Relaxed structures: In0.375Ga0.625N/In0.3125Ga0.6875N on In0.375Ga0.625N(10−10)

Each layer is strained to the substrate's lattice, and an alloy is one quasirandom cell.

Bulk In0.3125Ga0.6875N, strained in its (10-10) plane (11 Ga, 5 In and 16 N atoms), relaxed in r2SCAN+rVV10:
32
Lattice="10.762 0 0 0 6.634 0 0 -3.317 5.6789" pbc="T T T"
Ga 9.387 1.684 0.94
N 6.026 1.779 0.903
N 6.193 4.877 0.899
Ga 9.387 4.942 0.948
Ga 4.066 1.691 0.961
N 0.564 1.765 0.992
N 0.587 4.864 1.009
In 4.068 4.934 0.963
In 1.311 0.013 1.899
In 6.759 0.029 1.883
N 8.895 0.001 1.872
N 3.485 0.1 1.949
Ga 1.273 3.298 1.909
Ga 6.761 3.31 1.886
N 8.718 3.305 1.887
N 3.277 3.212 1.961
N 0.521 3.329 3.685
N 0.494 -0.017 3.813
Ga 4.121 0.016 3.801
Ga 9.349 -0.012 3.8
Ga 4.102 3.302 3.766
N 6.096 3.317 3.781
Ga 9.336 3.321 3.771
N 6.073 0.01 3.899
N 3.46 1.665 4.612
In 1.366 -1.669 4.723
N 3.531 -1.663 4.718
N 8.697 -1.667 4.734
Ga 6.709 -1.646 4.74
In 1.314 1.666 4.708
Ga 6.763 1.654 4.727
N 8.74 1.661 4.723

A superlattice of the two layers (42 Ga, 22 In and 64 N atoms), relaxed in r2SCAN:
128
Lattice="10.762 0 0 0 6.634 0 0 0 22.8517" pbc="T T T"
Ga 4.123 1.67 0.931
In 9.346 1.662 0.891
Ga 4.124 4.968 0.945
N 6.097 4.999 0.931
In 9.349 4.968 0.883
N 6.098 1.641 0.969
N 0.717 1.779 1.104
N 0.714 4.852 1.107
N 3.502 0.005 1.744
N 3.452 3.319 1.908
Ga 6.627 3.344 1.894
N 8.54 3.317 1.89
Ga 6.723 6.612 1.912
Ga 1.46 3.317 2.008
In 1.375 6.632 2.018
N 8.686 6.63 2.029
Ga 4.004 3.343 3.842
In 9.484 3.339 3.777
N 5.971 3.439 3.759
N 6.141 6.532 3.755
In 4.037 6.62 3.814
N 0.872 3.321 3.902
Ga 9.408 6.615 3.856
N 0.658 6.621 4.022
N 8.826 1.581 4.744
N 8.66 5.049 4.744
Ga 1.386 1.647 4.841
N 3.369 1.748 4.825
In 6.709 1.681 4.751
Ga 6.707 4.981 4.758
N 3.342 4.896 4.853
Ga 1.385 4.984 4.858
N 0.792 1.545 6.684
Ga 4.052 1.669 6.679
Ga 4.085 4.977 6.678
N 6.073 4.978 6.682
In 9.358 4.999 6.748
N 0.746 5.094 6.688
In 9.414 1.629 6.766
N 6.014 1.666 6.781
N 3.497 3.324 7.519
N 3.434 0.01 7.628
Ga 1.454 6.632 7.65
Ga 6.6 0.021 7.682
In 1.378 3.326 7.66
Ga 6.695 3.303 7.658
N 8.522 0.003 7.768
N 8.667 3.31 7.853
N 0.818 0.015 9.534
N 6.13 3.23 9.497
Ga 3.971 0.03 9.559
N 5.953 0.109 9.556
In 4.02 3.276 9.569
In 9.436 0.035 9.67
N 0.629 3.294 9.66
Ga 9.394 3.295 9.685
N 3.255 5.07 10.434
Ga 1.33 1.663 10.521
Ga 6.692 1.692 10.516
Ga 1.295 4.965 10.484
In 6.748 4.978 10.507
N 3.29 1.556 10.626
N 8.658 1.757 10.665
N 8.869 4.879 10.658
N 0.587 1.765 12.311
N 0.667 4.87 12.333
N 5.985 1.79 12.363
Ga 4.014 1.674 12.472
Ga 9.394 1.707 12.471
N 6.088 4.865 12.518
Ga 9.45 4.917 12.493
In 3.972 4.954 12.451
In 1.305 0.028 13.3
Ga 1.283 3.291 13.307
In 6.742 0.045 13.38
Ga 6.734 3.299 13.407
N 8.712 3.307 13.416
N 8.899 6.631 13.358
N 3.464 0.105 13.488
N 3.265 3.207 13.465
N 0.523 3.324 15.099
N 0.501 6.616 15.235
Ga 4.118 0.015 15.32
Ga 4.096 3.296 15.273
N 6.088 3.297 15.301
Ga 9.335 3.317 15.268
Ga 9.349 6.621 15.278
N 6.073 0.013 15.407
N 3.459 1.665 16.137
In 1.314 1.664 16.165
Ga 6.758 1.65 16.241
N 8.741 1.655 16.197
In 1.367 4.961 16.17
N 3.527 4.965 16.229
Ga 6.705 4.98 16.234
N 8.698 4.966 16.199
N 6.183 1.565 18.09
Ga 9.396 1.622 18.076
Ga 4.062 5.002 18.15
Ga 9.393 4.999 18.059
N 0.575 5.079 18.136
N 6.025 5.082 18.081
N 0.601 1.545 18.167
In 4.056 1.62 18.174
N 8.903 3.317 18.967
Ga 6.758 6.622 19.046
N 8.72 6.618 18.972
In 1.3 3.332 19.086
In 6.761 3.342 19.084
Ga 1.278 6.606 19.084
N 3.476 3.429 19.161
N 3.276 6.513 19.167
Ga 9.338 6.627 20.828
Ga 9.343 3.311 20.875
N 0.538 6.626 20.885
N 6.068 6.632 20.929
N 0.497 3.314 21.028
Ga 4.117 3.34 21.012
Ga 4.094 6.606 20.975
N 6.058 3.316 21.11
N 8.655 1.637 21.697
N 8.656 4.986 21.695
In 1.382 1.646 21.939
Ga 6.689 1.636 21.907
N 3.541 1.66 21.886
In 1.381 4.979 21.946
N 3.533 4.972 21.934
Ga 6.695 4.997 21.898
